Relaxed structures: Pnma CaSnO3(100) on Pnma Bi2S3(100)

2 cells of CaSnO3(100) on 2 of Bi2S3(100), with [010] along [010]; the film is strained by +1.1% and +0.7% in the plane and −0.6% along its normal. The learned potential PET-MAD placed the film on the substrate, for up to three pairs of terminations. DFT then relaxed up to 6 Å on each side of the interface, with the rest of the substrate held and the rest of the film rigid, and the same atoms of each slab alone.

The interface (32 Bi, 28 Ca, 84 O, 48 S and 28 Sn atoms), relaxed in r2SCAN+rVV10:
220
Lattice="7.9724 0 0 0 11.1017 0 0 0 56" pbc="T T F"
S 0.989 2.112 6.781
S 4.975 2.112 6.781
Bi 2.981 0.486 7.539
Bi 6.967 0.486 7.539
S 2.98 5.05 7.738
S 6.966 5.05 7.738
S 0.99 9.658 8.759
S 4.976 9.658 8.759
Bi 0.987 3.841 8.953
Bi 4.973 3.841 8.953
Bi 2.984 7.551 9.527
Bi 6.97 7.551 9.527
S 2.982 1.465 9.883
S 6.968 1.465 9.883
S 0.989 6.193 10.708
S 4.975 6.193 10.708
Bi 0.99 10.809 11.113
Bi 4.976 10.809 11.113
S 2.984 9.006 11.758
S 6.97 9.006 11.758
S 0.997 3.408 12.572
S 4.983 3.408 12.572
Bi 2.99 5.189 13.185
Bi 6.976 5.189 13.185
S 2.99 0.631 13.622
S 6.976 0.631 13.622
S 0.997 6.979 14.454
S 4.983 6.979 14.454
Bi 0.997 1.936 14.845
Bi 4.983 1.936 14.845
Bi 2.99 9.166 15.176
Bi 6.976 9.166 15.176
S 2.99 4.123 15.568
S 6.976 4.123 15.568
S 0.997 10.471 16.399
S 4.983 10.471 16.399
Bi 0.997 5.913 16.836
Bi 4.983 5.913 16.836
S 2.99 7.694 17.449
S 6.976 7.694 17.449
S 0.997 2.143 18.262
S 4.983 2.143 18.262
Bi 2.99 0.362 18.875
Bi 6.976 0.362 18.875
S 2.99 4.92 19.312
S 6.976 4.92 19.312
S 0.997 9.674 20.143
S 4.983 9.674 20.143
Bi 0.997 3.615 20.535
Bi 4.983 3.615 20.535
Bi 2.99 7.487 20.866
Bi 6.976 7.487 20.866
S 2.99 1.428 21.257
S 6.976 1.428 21.257
S 0.997 6.182 22.089
S 4.983 6.182 22.089
Bi 0.997 10.739 22.525
Bi 4.983 10.739 22.525
S 2.99 8.958 23.139
S 6.976 8.958 23.139
S 5.038 3.526 23.946
S 1.044 3.555 23.916
Bi 6.959 5.437 24.67
Bi 3.165 5.459 24.68
S 3.06 0.654 24.949
S 7.008 0.654 24.949
S 1.051 7.015 25.89
S 5.037 6.994 25.924
Bi 5.03 2.132 26.126
Bi 1.046 2.188 26.066
Bi 3.033 9.504 26.512
Bi 7.042 9.509 26.51
S 3.067 4.102 26.976
S 7.012 4.104 26.974
S 1.051 10.628 27.838
S 5.037 10.574 27.805
Bi 1.052 5.939 28.212
Bi 5.04 5.73 28.834
S 2.87 7.703 28.99
S 7.21 7.704 28.991
O 3.468 4.877 30.262
O 6.616 4.877 30.259
Ca 5.043 9.346 30.357
O 3.158 10.497 30.39
O 6.927 10.498 30.389
Ca 1.056 9.589 30.714
O 5.042 7.078 31
O 5.043 1.641 31.155
Ca 1.058 3.741 31.252
O 1.057 0.936 31.445
O 1.056 5.99 31.445
Sn 3.066 6.558 31.384
Sn 7.019 6.558 31.383
Sn 3.152 0.966 31.507
Sn 6.935 0.966 31.507
Ca 5.044 3.856 31.708
O 2.788 2.804 32.366
O 7.299 2.804 32.365
O 2.534 8.223 32.418
O 7.551 8.222 32.417
O 3.483 5.501 33.081
O 6.603 5.5 33.08
O 3.294 0.082 33.281
O 6.795 0.082 33.28
Ca 1.057 6.701 33.856
O 5.044 8.787 33.933
Ca 1.058 0.982 33.986
O 5.044 3.203 34.02
Sn 3.076 9.317 34.099
Sn 7.012 9.317 34.098
Sn 3.068 3.796 34.18
Sn 7.02 3.795 34.179
O 1.058 4.34 34.24
O 1.058 9.814 34.371
Ca 5.044 0.895 34.546
Ca 5.044 6.533 34.49
O 2.581 2.162 35.329
O 7.507 2.161 35.327
O 7.434 7.65 35.281
O 2.653 7.651 35.282
O 6.607 4.884 35.849
O 6.607 10.435 35.849
O 3.482 4.886 35.851
O 3.482 10.437 35.851
Ca 1.059 3.711 36.696
Ca 1.059 9.262 36.696
O 5.045 1.575 36.775
O 5.045 7.125 36.775
Sn 3.05 1.008 36.988
Sn 7.037 1.008 36.987
Sn 3.05 6.558 36.988
Sn 7.037 6.559 36.987
O 1.056 0.44 37.199
O 1.056 5.991 37.199
Ca 5.044 3.854 37.277
Ca 5.044 9.405 37.277
O 2.62 2.681 38.124
O 7.464 2.684 38.121
O 2.62 8.232 38.124
O 7.464 8.235 38.121
O 3.478 5.458 38.676
O 6.604 5.456 38.673
O 3.478 11.009 38.676
O 6.604 11.007 38.673
Ca 1.058 1.081 39.521
Ca 1.058 6.632 39.521
O 5.042 3.216 39.602
O 5.042 8.766 39.602
Sn 3.05 3.784 39.812
Sn 7.037 3.783 39.811
Sn 3.05 9.335 39.812
Sn 7.037 9.334 39.811
O 1.059 4.351 40.021
O 1.059 9.902 40.021
Ca 5.045 0.934 40.103
Ca 5.045 6.485 40.103
O 2.619 2.11 40.95
O 7.469 2.111 40.949
O 2.619 7.661 40.95
O 7.469 7.662 40.949
O 3.482 4.886 41.5
O 6.607 4.884 41.499
O 3.482 10.437 41.5
O 6.607 10.435 41.499
Ca 1.059 3.711 42.345
Ca 1.059 9.262 42.345
O 5.045 1.575 42.424
O 5.045 7.125 42.424
Sn 3.05 1.008 42.637
Sn 7.037 1.008 42.636
Sn 3.05 6.558 42.637
Sn 7.037 6.559 42.636
O 1.056 0.44 42.849
O 1.056 5.991 42.849
Ca 5.044 3.854 42.927
Ca 5.044 9.405 42.927
O 2.62 2.681 43.773
O 7.464 2.684 43.77
O 2.62 8.232 43.773
O 7.464 8.235 43.77
O 3.475 5.43 44.324
O 6.605 5.426 44.318
O 3.475 10.981 44.324
O 6.605 10.976 44.318
Ca 1.059 1.042 45.107
Ca 1.059 6.593 45.107
O 5.041 3.242 45.326
O 5.041 8.793 45.326
Sn 3.027 3.776 45.489
Sn 7.058 3.775 45.487
Sn 3.027 9.327 45.489
Sn 7.058 9.326 45.487
Ca 5.045 0.927 45.718
O 1.056 4.331 45.723
Ca 5.045 6.478 45.718
O 1.056 9.882 45.723
O 2.67 1.992 46.43
O 7.408 1.987 46.419
O 2.67 7.543 46.43
O 7.408 7.538 46.419
O 3.423 4.801 47.268
O 6.654 4.805 47.258
O 3.423 10.352 47.268
O 6.654 10.356 47.258
O 5.043 1.272 48.096
O 5.043 6.823 48.096
Sn 2.963 1.037 48.177
Sn 7.123 1.038 48.172
Ca 1.062 3.663 48.245
Sn 2.963 6.588 48.177
Sn 7.123 6.589 48.172
Ca 1.062 9.214 48.245
O 1.055 0.347 48.525
O 1.055 5.898 48.525
Ca 5.042 3.523 48.566
Ca 5.042 9.073 48.566
O 2.916 2.681 49.231
O 7.173 2.686 49.219
O 2.916 8.232 49.231
O 7.173 8.237 49.219

The strained slab of Pnma CaSnO3(100) alone (28 Ca, 84 O and 28 Sn atoms), relaxed in r2SCAN+rVV10:
140
Lattice="7.9724 0 0 0 11.1017 0 0 0 32" pbc="T T F"
O 3.193 4.865 6.6
O 6.912 4.87 6.592
O 3.191 10.418 6.597
O 6.908 10.418 6.594
Ca 1.064 4.02 7.237
Ca 1.064 9.572 7.236
O 5.049 1.634 7.303
O 5.05 7.183 7.304
Sn 3.14 0.96 7.642
Sn 6.958 0.959 7.641
Ca 5.057 3.882 7.56
Sn 3.141 6.509 7.644
Sn 6.96 6.511 7.641
Ca 5.05 9.431 7.561
O 1.063 0.736 7.7
O 1.064 6.286 7.703
O 2.671 2.74 8.559
O 7.42 2.743 8.552
O 2.675 8.293 8.555
O 7.423 8.293 8.553
O 3.424 0.018 9.393
O 6.672 0.016 9.39
O 3.422 5.57 9.396
O 6.67 5.564 9.388
Ca 1.065 1.086 10.085
O 5.049 3.225 10.085
Ca 1.065 6.635 10.087
O 5.049 8.776 10.085
Sn 3.079 3.779 10.325
Sn 7.019 3.779 10.324
Sn 3.079 9.33 10.324
Sn 7.02 9.33 10.324
O 1.062 4.31 10.485
O 1.063 9.862 10.484
Ca 5.05 0.956 10.71
Ca 5.051 6.508 10.71
O 2.627 2.13 11.495
O 7.47 2.128 11.491
O 2.627 7.682 11.494
O 7.47 7.678 11.49
O 3.487 4.875 12.04
O 6.613 4.874 12.038
O 3.487 10.426 12.04
O 6.613 10.424 12.038
Ca 1.064 3.701 12.885
Ca 1.064 9.252 12.885
O 5.05 1.564 12.964
O 5.05 7.115 12.964
Sn 3.055 0.997 13.177
Sn 7.042 0.997 13.175
Sn 3.055 6.548 13.177
Sn 7.042 6.548 13.175
O 1.061 0.43 13.388
O 1.061 5.98 13.388
Ca 5.049 3.843 13.466
Ca 5.049 9.394 13.466
O 2.625 2.671 14.312
O 7.469 2.673 14.31
O 2.625 8.222 14.312
O 7.469 8.224 14.31
O 3.483 5.447 14.865
O 6.609 5.446 14.862
O 3.483 10.998 14.865
O 6.609 10.996 14.862
Ca 1.063 1.07 15.71
Ca 1.063 6.621 15.71
O 5.047 3.205 15.791
O 5.047 8.756 15.791
Sn 3.056 3.773 16.001
Sn 7.042 3.772 16
Sn 3.056 9.324 16.001
Sn 7.042 9.323 16
O 1.064 4.34 16.21
O 1.064 9.891 16.21
Ca 5.051 0.923 16.292
Ca 5.051 6.474 16.292
O 2.624 2.099 17.138
O 7.474 2.1 17.137
O 2.624 7.65 17.138
O 7.474 7.651 17.137
O 3.487 4.875 17.689
O 6.613 4.874 17.688
O 3.487 10.426 17.689
O 6.613 10.424 17.688
Ca 1.064 3.701 18.534
Ca 1.064 9.252 18.534
O 5.05 1.564 18.613
O 5.05 7.115 18.613
Sn 3.055 0.997 18.826
Sn 7.042 0.997 18.825
Sn 3.055 6.548 18.826
Sn 7.042 6.548 18.825
O 1.061 0.43 19.038
O 1.061 5.98 19.038
Ca 5.049 3.843 19.116
Ca 5.049 9.394 19.116
O 2.625 2.671 19.962
O 7.469 2.673 19.959
O 2.625 8.222 19.962
O 7.469 8.224 19.959
O 3.481 5.419 20.513
O 6.61 5.415 20.506
O 3.481 10.97 20.513
O 6.61 10.966 20.506
Ca 1.064 1.031 21.295
Ca 1.064 6.582 21.295
O 5.046 3.231 21.515
O 5.046 8.782 21.515
Sn 3.032 3.765 21.677
Sn 7.063 3.764 21.676
Sn 3.032 9.316 21.677
Sn 7.063 9.315 21.676
Ca 5.05 0.916 21.907
O 1.061 4.32 21.912
Ca 5.05 6.467 21.907
O 1.061 9.871 21.912
O 2.675 1.981 22.619
O 7.413 1.976 22.608
O 2.675 7.532 22.619
O 7.413 7.527 22.608
O 6.659 4.794 23.447
O 6.659 10.345 23.447
O 3.428 4.79 23.457
O 3.428 10.341 23.457
O 5.048 1.261 24.285
O 5.048 6.812 24.285
Sn 2.968 1.026 24.365
Sn 7.129 1.027 24.36
Ca 1.067 3.652 24.434
Sn 2.968 6.577 24.365
Sn 7.129 6.578 24.36
Ca 1.067 9.203 24.434
O 1.06 0.336 24.714
O 1.06 5.887 24.714
Ca 5.047 3.512 24.755
Ca 5.047 9.063 24.755
O 2.921 2.67 25.42
O 7.178 2.676 25.407
O 2.921 8.221 25.42
O 7.178 8.226 25.407
